Relaxed structures: Fm-3m ZrC(100) on I4/mcm Zr2Si(001)

4 cells of ZrC(100) on 1 of Zr2Si(001), with [01-1] along [100]; the film is strained by −0.5% and −0.5% in the plane and +0.4% along its normal. The learned potential PET-MAD placed the film on the substrate, for up to three pairs of terminations. DFT then relaxed up to 6 Å on each side of the interface, with the rest of the substrate held and the rest of the film rigid, and the same atoms of each slab alone.

The interface (20 C, 10 Si and 40 Zr atoms), relaxed in r2SCAN+rVV10:
70
Lattice="6.6193 0 0 0 6.6193 0 0 0 38.4" pbc="T T F"
Si 0 0.002 7.5
Si 3.307 3.312 7.498
Zr 4.406 1.096 8.597
Zr 1.095 2.215 8.597
Zr 5.521 4.407 8.598
Zr 2.215 5.524 8.602
Si 6.618 0.002 9.945
Si 3.31 3.31 9.946
Zr 2.269 1.04 11.228
Zr 5.581 2.27 11.227
Zr 1.04 4.349 11.225
Zr 4.348 5.581 11.227
Si 0 0 12.567
Si 3.31 3.31 12.567
Zr 4.351 1.041 13.888
Zr 1.041 2.268 13.888
Zr 5.578 4.351 13.888
Zr 2.268 5.578 13.888
Si 3.31 3.309 15.186
Si 0 6.618 15.186
Zr 2.286 1.022 16.513
Zr 5.596 2.284 16.513
Zr 1.024 4.332 16.513
Zr 4.334 5.594 16.513
Si 3.31 3.307 17.84
Si 0 6.617 17.84
Zr 4.587 1.273 19.184
Zr 1.277 2.029 19.183
Zr 5.344 4.582 19.184
Zr 2.034 5.34 19.183
C 4.954 1.637 21.434
C 1.645 1.659 21.433
C 4.976 4.947 21.434
C 1.666 4.968 21.433
Zr 3.31 3.303 21.628
Zr 0.001 6.612 21.628
Zr 0.001 3.303 21.663
Zr 3.311 6.612 21.663
Zr 4.96 1.642 23.933
Zr 1.651 1.652 23.933
C 0.001 3.302 23.882
C 3.31 3.302 23.855
Zr 1.661 4.962 23.933
Zr 4.97 4.952 23.933
C 0.001 6.612 23.855
C 3.31 6.612 23.882
C 1.656 1.647 26.257
C 4.965 1.647 26.257
Zr 0.001 3.302 26.257
Zr 3.31 3.302 26.257
C 1.656 4.957 26.257
C 4.965 4.957 26.257
Zr 0.001 6.612 26.257
Zr 3.31 6.612 26.257
Zr 1.654 1.649 28.581
Zr 4.964 1.649 28.581
C 3.307 3.301 28.62
C 6.617 3.301 28.62
Zr 1.654 4.958 28.581
Zr 4.964 4.958 28.581
C 3.307 6.61 28.62
C 6.617 6.61 28.62
Zr 3.308 3.302 30.88
Zr 6.617 3.302 30.88
Zr 3.308 6.611 30.88
Zr 6.617 6.611 30.88
C 1.654 1.645 30.957
C 4.963 1.645 30.957
C 1.654 4.954 30.957
C 4.963 4.954 30.957

The strained slab of Fm-3m ZrC(100) alone (20 C and 20 Zr atoms), relaxed in r2SCAN+rVV10:
40
Lattice="6.6193 0 0 0 6.6193 0 0 0 23.04" pbc="T T F"
C 1.661 1.634 6.82
C 4.971 1.634 6.82
C 1.661 4.943 6.82
C 4.971 4.943 6.82
Zr 0.006 3.29 6.886
Zr 3.316 3.29 6.886
Zr 0.006 6.599 6.886
Zr 3.316 6.599 6.886
C 0.007 3.289 9.145
C 3.316 3.289 9.145
C 0.007 6.599 9.145
C 3.316 6.599 9.145
Zr 1.662 1.635 9.179
Zr 4.971 1.635 9.179
Zr 1.662 4.945 9.179
Zr 4.971 4.945 9.179
C 1.661 1.635 11.521
C 4.97 1.635 11.521
Zr 0.006 3.29 11.521
Zr 3.316 3.29 11.521
C 1.661 4.944 11.521
C 4.97 4.944 11.521
Zr 0.006 6.599 11.521
Zr 3.316 6.599 11.521
Zr 1.659 1.636 13.845
Zr 4.969 1.636 13.845
Zr 1.659 4.945 13.845
Zr 4.969 4.945 13.845
C 0.003 3.288 13.884
C 3.312 3.288 13.884
C 0.003 6.597 13.884
C 3.312 6.597 13.884
Zr 0.003 3.289 16.144
Zr 3.313 3.289 16.144
Zr 0.003 6.598 16.144
Zr 3.313 6.598 16.144
C 1.659 1.632 16.222
C 4.969 1.632 16.222
C 1.659 4.941 16.222
C 4.969 4.941 16.222

The interface (20 C, 10 Si and 40 Zr atoms), relaxed in r2SCAN+rVV10:
70
Lattice="6.6193 0 0 0 6.6193 0 0 0 35.84" pbc="T T F"
Zr 2.263 1.046 6.585
Zr 5.577 2.27 6.585
Zr 1.043 4.351 6.583
Zr 4.349 5.579 6.586
Si 0.001 0 7.807
Si 3.309 3.311 7.805
Zr 4.365 1.058 9.088
Zr 1.056 2.255 9.088
Zr 5.564 4.367 9.09
Zr 2.255 5.563 9.089
Si 0.001 0 10.431
Si 3.311 3.309 10.431
Zr 2.268 1.041 11.763
Zr 5.578 2.268 11.763
Zr 1.041 4.351 11.763
Zr 4.351 5.578 11.763
Si 0 0 13.084
Si 3.31 3.31 13.084
Zr 4.356 1.048 14.411
Zr 1.046 2.263 14.411
Zr 5.571 4.357 14.411
Zr 2.261 5.572 14.411
Si 6.618 0.001 15.662
Si 3.308 3.31 15.662
Zr 2.316 0.992 17.019
Zr 5.625 2.319 17.018
Zr 0.99 4.303 17.017
Zr 4.3 5.628 17.016
Si 6.615 0.001 18.24
Si 3.306 3.311 18.24
C 3.304 0.002 19.718
C 6.614 3.312 19.718
Zr 4.901 1.599 19.968
Zr 1.591 1.715 19.968
Zr 5.018 4.908 19.969
Zr 1.708 5.025 19.969
C 6.614 0.002 20.112
C 3.305 3.312 20.112
Zr 3.304 0.002 22.336
Zr 6.614 0.003 22.303
C 4.949 1.647 22.276
C 1.639 1.668 22.276
Zr 3.304 3.312 22.303
Zr 6.614 3.312 22.336
C 1.66 4.977 22.276
C 4.97 4.956 22.276
C 3.304 0.002 24.661
C 6.614 0.002 24.661
Zr 1.649 1.657 24.661
Zr 4.959 1.657 24.661
C 3.304 3.312 24.661
C 6.614 3.312 24.661
Zr 1.649 4.967 24.661
Zr 4.959 4.967 24.661
Zr 3.303 0.003 26.985
Zr 6.612 0.003 26.985
C 1.646 1.656 27.024
C 4.956 1.656 27.024
Zr 3.303 3.313 26.985
Zr 6.612 3.313 26.985
C 1.646 4.965 27.024
C 4.956 4.965 27.024
Zr 1.647 1.656 29.284
Zr 4.956 1.656 29.284
Zr 1.647 4.966 29.284
Zr 4.956 4.966 29.284
C 3.302 -0.001 29.362
C 6.612 -0.001 29.362
C 3.302 3.309 29.362
C 6.612 3.309 29.362

The slab of I4/mcm Zr2Si(001) alone (10 Si and 20 Zr atoms), relaxed in r2SCAN+rVV10:
30
Lattice="6.6193 0 0 0 6.6193 0 0 0 25.6" pbc="T T F"
Zr 2.263 1.046 7.02
Zr 5.577 2.27 7.019
Zr 1.043 4.351 7.018
Zr 4.349 5.579 7.021
Si 0.001 0 8.241
Si 3.309 3.311 8.24
Zr 4.365 1.058 9.522
Zr 1.056 2.255 9.523
Zr 5.564 4.367 9.525
Zr 2.255 5.563 9.524
Si 0.001 0 10.865
Si 3.311 3.309 10.865
Zr 2.268 1.041 12.197
Zr 5.578 2.268 12.197
Zr 1.041 4.351 12.197
Zr 4.351 5.578 12.197
Si 0 0 13.518
Si 3.31 3.31 13.518
Zr 4.349 1.04 14.858
Zr 1.04 2.27 14.858
Zr 5.58 4.349 14.858
Zr 2.269 5.579 14.858
Si 0 0 16.157
Si 3.309 3.309 16.157
Zr 2.219 1.09 17.477
Zr 5.529 2.219 17.478
Zr 1.09 4.399 17.477
Zr 4.399 5.529 17.477
Si 0 -0.001 18.596
Si 3.31 3.31 18.595

The interface (20 C, 10 Si and 40 Zr atoms), relaxed in r2SCAN+rVV10:
70
Lattice="6.6193 0 0 0 6.6193 0 0 0 38.4" pbc="T T F"
Si 0 0.004 7.324
Zr 4.394 1.067 8.491
Zr 1.058 2.231 8.494
Zr 5.552 4.393 8.489
Zr 2.228 5.558 8.493
Si 3.31 3.311 9.731
Si 6.618 0.002 9.775
Zr 2.264 1.048 11.045
Zr 5.574 2.265 11.046
Zr 1.048 4.356 11.042
Zr 4.354 5.575 11.045
Si 0 -0.001 12.411
Si 3.311 3.31 12.367
Zr 4.351 1.041 13.706
Zr 1.041 2.268 13.706
Zr 5.578 4.351 13.706
Zr 2.268 5.578 13.706
Si 3.305 3.324 15.023
Si 6.615 6.598 15.023
Zr 2.231 1.054 16.331
Zr 5.578 2.273 16.315
Zr 4.345 5.582 16.342
Zr 1.03 4.345 16.361
Si 3.372 3.392 17.645
Si 6.577 6.6 17.63
Zr 4.087 1.016 18.793
Zr 1.24 2.189 18.881
Zr 5.596 4.353 19.229
Zr 2.113 5.44 19.198
Si 6.16 0.412 20.075
C 2.586 0.796 20.652
C 2.373 4.163 21.605
Zr 3.997 2.515 21.708
C 5.673 4.112 21.683
Zr 0.662 2.516 21.805
Zr 4.067 5.806 21.755
C 5.75 0.797 21.874
Zr 0.76 5.715 21.922
C 3.997 2.468 24.015
Zr 5.673 0.814 24.113
C 0.725 2.473 24.062
Zr 2.382 4.121 24.126
Zr 5.66 4.127 24.114
C 0.725 5.777 24.124
C 4.004 5.795 24.064
Zr 2.369 0.824 24.239
C 2.363 0.819 26.469
C 5.673 0.819 26.469
Zr 0.709 2.474 26.469
Zr 4.018 2.474 26.469
C 2.363 4.128 26.469
C 5.673 4.128 26.469
Zr 0.709 5.783 26.469
Zr 4.018 5.783 26.469
Zr 2.362 0.82 28.793
Zr 5.671 0.82 28.793
C 0.706 2.472 28.831
C 4.015 2.472 28.831
Zr 2.362 4.129 28.793
Zr 5.671 4.129 28.793
C 0.706 5.782 28.831
C 4.015 5.782 28.831
Zr 0.706 2.473 31.091
Zr 4.015 2.473 31.091
Zr 0.706 5.782 31.091
Zr 4.015 5.782 31.091
C 2.362 0.816 31.169
C 5.671 0.816 31.169
C 2.362 4.125 31.169
C 5.671 4.125 31.169
